Relaxed structures from a DFT study of Hg on Si's site in SiGe (F-43m)

They can include metastable forms and reference structures, such as a clean host or a free molecule. Learned potentials proposed many of the starting structures, and made any amorphous part.

A periodic cell (Ge256HgSi255, charge -2), relaxed in r2SCAN:
512
Lattice="0 0 22.1869 -22.1869 0 0 0 -22.1869 0" pbc="T T T"
Ge -8.325 -22.181 -0.001
Ge -16.641 -19.412 0
Ge -11.089 -19.418 -0.001
Ge -5.547 -19.413 0
Ge 0 -19.411 0
Ge -13.851 -16.656 -0.001
Ge -19.414 -16.633 0
Ge -8.32 -16.64 0
Ge -2.773 -16.636 -0.001
Ge -16.613 -13.893 0.01
Ge -11.094 -13.866 0.001
Ge -5.543 -13.865 -0.001
Ge -22.18 -13.842 0.007
Ge -13.874 -11.093 0
Ge -8.318 -11.093 0
Ge -2.749 -11.086 0.007
Ge -16.663 -8.326 0.005
Ge -11.096 -8.32 0
Ge -5.54 -8.32 0.001
Ge -19.42 -5.57 0.005
Ge -13.871 -5.547 -0.001
Ge -8.319 -5.547 0
Ge -2.8 -5.519 0.01
Ge -16.641 -2.777 -0.001
Ge -11.094 -2.773 0
Ge -5.563 -2.756 -0.001
Ge 0 -2.78 0
Ge -19.414 -0.002 0
Ge -13.867 0 -0.001
Ge -2.773 -0.001 0.001
Si -18.009 -12.499 1.349
Si -1.405 -6.915 1.349
Si -20.801 -20.8 1.386
Si -15.255 -20.8 1.386
Si -9.707 -20.8 1.387
Si -4.16 -20.8 1.386
Si -18.028 -18.023 1.385
Si -12.471 -18.036 1.386
Si -6.943 -18.036 1.387
Si -1.386 -18.023 1.388
Si -15.231 -15.276 1.382
Si -9.707 -15.253 1.386
Si -4.182 -15.275 1.392
Si -20.8 -15.242 1.387
Si -12.484 -12.479 1.385
Si -6.929 -12.479 1.388
Si -1.403 -12.496 1.424
Hg -20.801 -9.707 1.386
Si -15.265 -9.707 1.386
Si -9.707 -9.707 1.386
Si -4.149 -9.706 1.387
Si -18.011 -6.917 1.421
Si -12.485 -6.934 1.387
Si -6.93 -6.934 1.385
Si -20.801 -4.171 1.386
Si -9.707 -4.16 1.386
Si -15.232 -4.138 1.391
Si -4.183 -4.137 1.382
Si -18.028 -1.391 1.387
Si -12.472 -1.377 1.387
Si -6.944 -1.377 1.386
Si -1.386 -1.391 1.385
Ge -11.09 -22.182 2.774
Ge -19.414 -19.411 2.773
Ge -13.867 -19.413 2.774
Ge -8.325 -19.418 2.774
Ge -2.773 -19.412 2.773
Ge -5.563 -16.656 2.774
Ge -16.641 -16.637 2.774
Ge -11.094 -16.64 2.774
Ge 0 -16.633 2.773
Ge -13.87 -13.866 2.774
Ge -8.319 -13.866 2.773
Ge -2.799 -13.892 2.763
Ge -19.42 -13.843 2.767
Ge -0.063 -11.156 2.839
Ge -16.663 -11.088 2.767
Ge -11.096 -11.093 2.773
Ge -5.54 -11.092 2.773
Ge -19.35 -8.256 2.837
Ge -13.874 -8.321 2.772
Ge -8.318 -8.32 2.773
Ge -2.75 -8.326 2.767
Ge -22.182 -5.57 2.767
Ge -16.615 -5.521 2.762
Ge -11.095 -5.547 2.772
Ge -5.544 -5.547 2.774
Ge -19.415 -2.78 2.772
Ge -13.851 -2.758 2.773
Ge -8.32 -2.773 2.773
Ge -2.773 -2.776 2.774
Ge -16.641 -0.001 2.773
Ge -5.547 0.001 2.774
Ge 0 -0.002 2.773
Si -18.037 -15.242 4.15
Si -15.266 -12.47 4.149
Si -4.149 -6.944 4.15
Si -1.377 -4.172 4.149
Si -18.028 -20.801 4.159
Si -12.481 -20.8 4.16
Si -6.934 -20.801 4.16
Si -1.387 -20.8 4.159
Si -20.802 -18.023 4.159
Si -15.257 -18.026 4.159
Si -9.708 -18.027 4.16
Si -4.163 -18.029 4.161
Si -12.481 -15.251 4.159
Si -6.936 -15.256 4.161
Si -1.39 -15.25 4.163
Si -20.838 -12.499 4.178
Si -9.707 -12.479 4.159
Si -4.157 -12.483 4.163
Si -18.011 -9.672 4.176
Si -12.485 -9.706 4.159
Si -6.93 -9.708 4.159
Si -1.406 -9.744 4.178
Si -20.766 -6.917 4.176
Si -15.258 -6.931 4.162
Si -9.707 -6.934 4.159
Si -18.025 -4.164 4.162
Si -12.479 -4.158 4.161
Si -6.933 -4.162 4.159
Si -20.8 -1.391 4.159
Si -15.252 -1.385 4.161
Si -9.707 -1.387 4.16
Si -4.158 -1.387 4.159
Ge -16.64 -19.415 5.547
Ge -11.095 -19.412 5.547
Ge -5.548 -19.415 5.548
Ge 0 -19.412 5.546
Ge -19.413 -16.637 5.546
Ge -13.869 -16.638 5.546
Ge -8.322 -16.641 5.548
Ge -2.773 -16.641 5.546
Ge -16.646 -13.861 5.541
Ge -11.092 -13.867 5.547
Ge -5.548 -13.866 5.546
Ge -19.42 -11.088 5.523
Ge -13.87 -11.094 5.546
Ge -8.319 -11.092 5.546
Ge -22.182 -8.326 5.523
Ge -11.095 -8.321 5.546
Ge -5.544 -8.319 5.546
Ge -2.768 -5.552 5.541
Ge -13.866 -5.548 5.545
Ge -8.322 -5.546 5.547
Ge -16.642 -2.773 5.545
Ge -11.093 -2.773 5.548
Ge -5.545 -2.775 5.546
Ge -0.001 -2.777 5.546
Ge -19.415 -0.001 5.546
Ge -13.867 0.001 5.548
Ge -8.32 -0.001 5.547
Ge -2.774 0.002 5.547
Ge -22.177 -13.894 5.574
Ge -2.801 -11.083 5.574
Ge -16.615 -8.331 5.572
Ge -19.424 -5.521 5.572
Si -20.801 -20.801 6.932
Si -15.253 -20.8 6.934
Si -9.708 -20.8 6.933
Si -4.162 -20.801 6.934
Si -18.028 -18.026 6.931
Si -12.482 -18.025 6.932
Si -6.934 -18.027 6.934
Si -1.389 -18.029 6.935
Si -9.708 -15.254 6.934
Si -4.16 -15.253 6.933
Si -15.259 -15.249 6.928
Si -18.038 -12.47 6.921
Si -12.482 -12.479 6.93
Si -6.936 -12.482 6.935
Si -1.391 -12.484 6.931
Si -20.801 -9.707 6.922
Si -9.707 -9.707 6.932
Si -18.025 -6.931 6.929
Si -12.479 -6.932 6.935
Si -6.933 -6.934 6.931
Si -1.377 -6.944 6.921
Si -15.255 -4.161 6.932
Si -9.707 -4.159 6.934
Si -4.156 -4.165 6.928
Si -18.026 -1.385 6.935
Si -12.481 -1.387 6.933
Si -6.933 -1.388 6.932
Si -1.387 -1.388 6.93
Si -20.805 -15.276 6.956
Si -15.232 -9.702 6.955
Si -4.183 -9.711 6.956
Si -20.796 -4.139 6.954
Ge -19.414 -19.413 8.32
Ge -13.867 -19.412 8.32
Ge -8.321 -19.413 8.32
Ge -2.775 -19.415 8.321
Ge -0.001 -16.656 8.336
Ge -16.641 -16.638 8.318
Ge -11.095 -16.64 8.32
Ge -5.547 -16.639 8.32
Ge -19.413 -13.866 8.317
Ge -13.869 -13.866 8.318
Ge -8.322 -13.868 8.321
Ge -2.773 -13.866 8.322
Ge -16.641 -11.094 8.316
Ge -11.094 -11.093 8.32
Ge -5.563 -11.094 8.337
Ge 0 -11.093 8.313
Ge -19.415 -8.321 8.313
Ge -13.851 -8.32 8.335
Ge -8.321 -8.32 8.32
Ge -2.773 -8.319 8.317
Ge -16.642 -5.548 8.321
Ge -11.093 -5.545 8.32
Ge -5.545 -5.547 8.318
Ge -0.001 -5.547 8.316
Ge -19.414 -2.758 8.335
Ge -13.868 -2.774 8.319
Ge -8.319 -2.773 8.32
Ge -2.773 -2.775 8.318
Ge -16.64 0.001 8.32
Ge -11.094 0 8.32
Ge -5.547 -0.001 8.32
Ge -0.001 0 8.32
Si -18.027 -20.8 9.706
Si -12.481 -20.8 9.706
Si -6.934 -20.801 9.706
Si -1.388 -20.801 9.706
Si -20.801 -18.037 9.716
Si -15.255 -18.025 9.705
Si -9.708 -18.027 9.706
Si -4.161 -18.027 9.707
Si -18.028 -15.251 9.706
Si -12.482 -15.253 9.705
Si -6.934 -15.254 9.707
Si -1.389 -15.256 9.709
Si -20.802 -12.479 9.703
Si -15.257 -12.479 9.705
Si -9.708 -12.481 9.707
Si -4.163 -12.481 9.709
Si -18.028 -9.706 9.702
Si -12.472 -9.706 9.716
Si -6.944 -9.707 9.716
Si -1.386 -9.708 9.703
Si -20.8 -6.934 9.702
Si -15.252 -6.932 9.708
Si -9.707 -6.933 9.706
Si -4.158 -6.934 9.706
Si -18.026 -4.158 9.708
Si -12.481 -4.16 9.706
Si -6.933 -4.161 9.705
Si -1.387 -4.163 9.705
Si -20.801 -1.377 9.715
Si -15.254 -1.387 9.706
Si -9.707 -1.387 9.706
Si -4.16 -1.388 9.705
Ge -19.414 -22.182 11.098
Ge -16.64 -19.413 11.092
Ge -11.094 -19.413 11.093
Ge -5.547 -19.413 11.094
Ge -0.002 -19.418 11.098
Ge -19.414 -16.64 11.093
Ge -13.867 -16.64 11.092
Ge -8.321 -16.64 11.094
Ge -2.775 -16.641 11.095
Ge -16.64 -13.867 11.095
Ge -11.095 -13.867 11.093
Ge -5.548 -13.868 11.095
Ge 0 -13.866 11.092
Ge -19.414 -11.093 11.091
Ge -13.867 -11.094 11.093
Ge -8.325 -11.094 11.098
Ge -2.773 -11.092 11.093
Ge -16.641 -8.32 11.092
Ge -11.09 -8.319 11.098
Ge -5.547 -8.319 11.094
Ge 0 -8.32 11.091
Ge -19.415 -5.547 11.092
Ge -13.867 -5.545 11.094
Ge -8.32 -5.546 11.092
Ge -2.774 -5.546 11.095
Ge -16.64 -2.773 11.094
Ge -11.094 -2.773 11.093
Ge -5.547 -2.773 11.092
Ge -0.001 -2.773 11.093
Ge -13.868 0 11.093
Ge -8.321 0 11.093
Ge -2.774 0 11.093
Si -20.801 -20.8 12.48
Si -15.255 -20.8 12.48
Si -9.708 -20.8 12.48
Si -4.16 -20.8 12.48
Si -18.027 -18.027 12.479
Si -12.481 -18.027 12.479
Si -6.934 -18.026 12.481
Si -1.388 -18.027 12.481
Si -20.801 -15.253 12.48
Si -15.253 -15.254 12.479
Si -9.707 -15.253 12.48
Si -4.161 -15.254 12.481
Si -18.028 -12.479 12.48
Si -12.481 -12.48 12.479
Si -6.934 -12.48 12.481
Si -1.386 -12.479 12.48
Si -20.801 -9.707 12.48
Si -15.255 -9.707 12.48
Si -9.708 -9.706 12.48
Si -4.16 -9.706 12.48
Si -18.028 -6.934 12.479
Si -12.481 -6.933 12.48
Si -6.934 -6.933 12.479
Si -1.387 -6.934 12.48
Si -20.801 -4.16 12.479
Si -15.253 -4.159 12.48
Si -9.708 -4.16 12.48
Si -4.162 -4.159 12.479
Si -18.027 -1.387 12.48
Si -12.481 -1.387 12.48
Si -6.934 -1.386 12.479
Si -1.388 -1.386 12.479
Ge -0.002 -22.182 13.862
Ge -19.414 -19.418 13.862
Ge -13.867 -19.413 13.867
Ge -8.321 -19.413 13.867
Ge -2.774 -19.412 13.868
Ge -16.64 -16.641 13.865
Ge -11.094 -16.64 13.867
Ge -5.547 -16.64 13.868
Ge -0.001 -16.639 13.867
Ge -19.414 -13.866 13.868
Ge -13.866 -13.868 13.865
Ge -8.319 -13.867 13.868
Ge -2.774 -13.867 13.866
Ge -16.641 -11.093 13.868
Ge -11.089 -11.094 13.862
Ge -5.547 -11.093 13.867
Ge 0 -11.093 13.869
Ge -19.414 -8.32 13.869
Ge -13.867 -8.319 13.867
Ge -8.325 -8.319 13.862
Ge -2.773 -8.32 13.868
Ge -16.64 -5.546 13.865
Ge -11.095 -5.546 13.867
Ge -5.548 -5.545 13.865
Ge 0 -5.547 13.868
Ge -19.414 -2.773 13.867
Ge -13.867 -2.773 13.868
Ge -8.321 -2.773 13.867
Ge -2.775 -2.772 13.865
Ge -16.64 -0.001 13.867
Ge -11.094 0 13.867
Ge -5.547 0.001 13.867
Si -20.8 -18.036 15.244
Si -12.471 -9.707 15.243
Si -6.943 -9.706 15.244
Si -20.801 -1.377 15.243
Si -18.027 -20.801 15.253
Si -12.481 -20.801 15.253
Si -6.934 -20.799 15.253
Si -1.388 -20.799 15.253
Si -15.254 -18.027 15.253
Si -9.707 -18.026 15.253
Si -4.16 -18.025 15.255
Si -18.026 -15.256 15.251
Si -12.481 -15.254 15.253
Si -6.932 -15.252 15.255
Si -1.386 -15.25 15.255
Si -20.799 -12.479 15.257
Si -15.252 -12.481 15.251
Si -9.706 -12.48 15.253
Si -4.158 -12.479 15.255
Si -18.028 -9.708 15.257
Si -1.386 -9.705 15.257
Si -20.802 -6.934 15.257
Si -15.257 -6.934 15.254
Si -9.708 -6.933 15.253
Si -4.163 -6.932 15.251
Si -18.028 -4.162 15.254
Si -12.482 -4.161 15.255
Si -6.934 -4.159 15.253
Si -1.389 -4.158 15.251
Si -15.255 -1.388 15.255
Si -9.708 -1.387 15.253
Si -4.161 -1.386 15.253
Ge -16.64 -19.415 16.639
Ge -11.094 -19.413 16.64
Ge -5.547 -19.412 16.64
Ge -0.001 -19.413 16.64
Ge -19.414 -16.655 16.624
Ge -13.868 -16.639 16.64
Ge -8.319 -16.64 16.64
Ge -2.773 -16.637 16.642
Ge -16.641 -13.866 16.639
Ge -11.092 -13.868 16.639
Ge -5.545 -13.865 16.642
Ge -0.001 -13.865 16.644
Ge -19.414 -11.092 16.647
Ge -13.851 -11.094 16.624
Ge -8.32 -11.093 16.64
Ge -2.773 -11.094 16.644
Ge -16.641 -8.319 16.643
Ge -11.094 -8.319 16.64
Ge -5.563 -8.319 16.624
Ge 0 -8.32 16.647
Ge -19.413 -5.547 16.643
Ge -13.869 -5.547 16.642
Ge -8.322 -5.545 16.639
Ge -2.773 -5.547 16.639
Ge -16.641 -2.775 16.642
Ge -11.095 -2.773 16.64
Ge -5.547 -2.773 16.64
Ge -0.001 -2.756 16.624
Ge -19.414 0.001 16.64
Ge -13.867 -0.001 16.64
Ge -8.321 0.001 16.64
Ge -2.775 0.002 16.639
Si -20.801 -20.8 18.027
Si -15.253 -20.801 18.026
Si -9.707 -20.8 18.027
Si -4.161 -20.799 18.026
Si -18.026 -18.029 18.024
Si -12.481 -18.027 18.026
Si -6.932 -18.025 18.028
Si -1.386 -18.025 18.03
Si -20.796 -15.275 18.005
Si -15.254 -15.253 18.027
Si -9.706 -15.254 18.026
Si -4.155 -15.248 18.032
Si -18.024 -12.483 18.03
Si -12.478 -12.481 18.024
Si -6.932 -12.479 18.03
Si -1.376 -12.469 18.04
Si -20.8 -9.706 18.038
Si -15.231 -9.711 18.004
Si -9.707 -9.706 18.027
Si -4.182 -9.701 18.005
Si -18.037 -6.943 18.038
Si -12.482 -6.934 18.029
Si -6.936 -6.932 18.024
Si -1.39 -6.93 18.03
Si -15.259 -4.164 18.031
Si -9.708 -4.159 18.026
Si -4.16 -4.16 18.027
Si -20.805 -4.137 18.004
Si -18.028 -1.387 18.029
Si -12.482 -1.388 18.027
Si -6.934 -1.386 18.026
Si -1.389 -1.384 18.024
Ge -19.414 -19.412 19.414
Ge -13.866 -19.415 19.412
Ge -8.319 -19.412 19.413
Ge -2.774 -19.414 19.413
Ge -16.641 -16.641 19.414
Ge -11.092 -16.64 19.412
Ge -5.545 -16.637 19.415
Ge -0.001 -16.636 19.415
Ge -19.423 -13.892 19.388
Ge -13.865 -13.866 19.414
Ge -8.321 -13.867 19.413
Ge -2.768 -13.861 19.419
Ge -22.18 -11.086 19.438
Ge -16.613 -11.083 19.386
Ge -11.094 -11.092 19.414
Ge -5.543 -11.094 19.414
Ge -19.42 -8.326 19.437
Ge -13.87 -8.319 19.414
Ge -8.319 -8.32 19.414
Ge -2.799 -8.33 19.388
Ge -16.646 -5.552 19.419
Ge -22.177 -5.519 19.387
Ge -11.092 -5.546 19.413
Ge -5.548 -5.547 19.414
Ge -19.413 -2.776 19.414
Ge -13.869 -2.775 19.414
Ge -8.322 -2.772 19.412
Ge -2.773 -2.771 19.414
Ge -16.64 0.002 19.413
Ge -11.095 0 19.413
Ge -5.548 0.002 19.412
Ge 0 -0.001 19.414
Si -18.028 -20.8 20.801
Si -12.481 -20.801 20.799
Si -6.934 -20.799 20.799
Si -1.386 -20.8 20.801
Si -20.799 -18.022 20.801
Si -15.252 -18.029 20.798
Si -9.706 -18.027 20.8
Si -4.158 -18.025 20.801
Si -18.024 -15.25 20.797
Si -12.478 -15.255 20.799
Si -6.932 -15.25 20.801
Si -1.376 -15.24 20.811
Si -20.763 -12.496 20.784
Si -15.256 -12.483 20.796
Si -9.707 -12.479 20.801
Si -4.147 -12.469 20.811
Si -18.009 -9.744 20.781
Si -12.484 -9.708 20.801
Si -6.929 -9.705 20.801
Si -1.403 -9.669 20.784
Si -20.838 -6.915 20.781
Si -15.266 -6.944 20.81
Si -9.707 -6.934 20.801
Si -4.157 -6.93 20.797
Si -18.038 -4.172 20.81
Si -12.482 -4.162 20.801
Si -6.936 -4.158 20.798
Si -1.391 -4.162 20.797
Si -20.802 -1.39 20.801
Si -15.257 -1.388 20.801
Si -9.708 -1.386 20.799
Si -4.163 -1.384 20.798
Ge -19.348 -11.156 22.124
Ge -0.063 -8.254 22.124
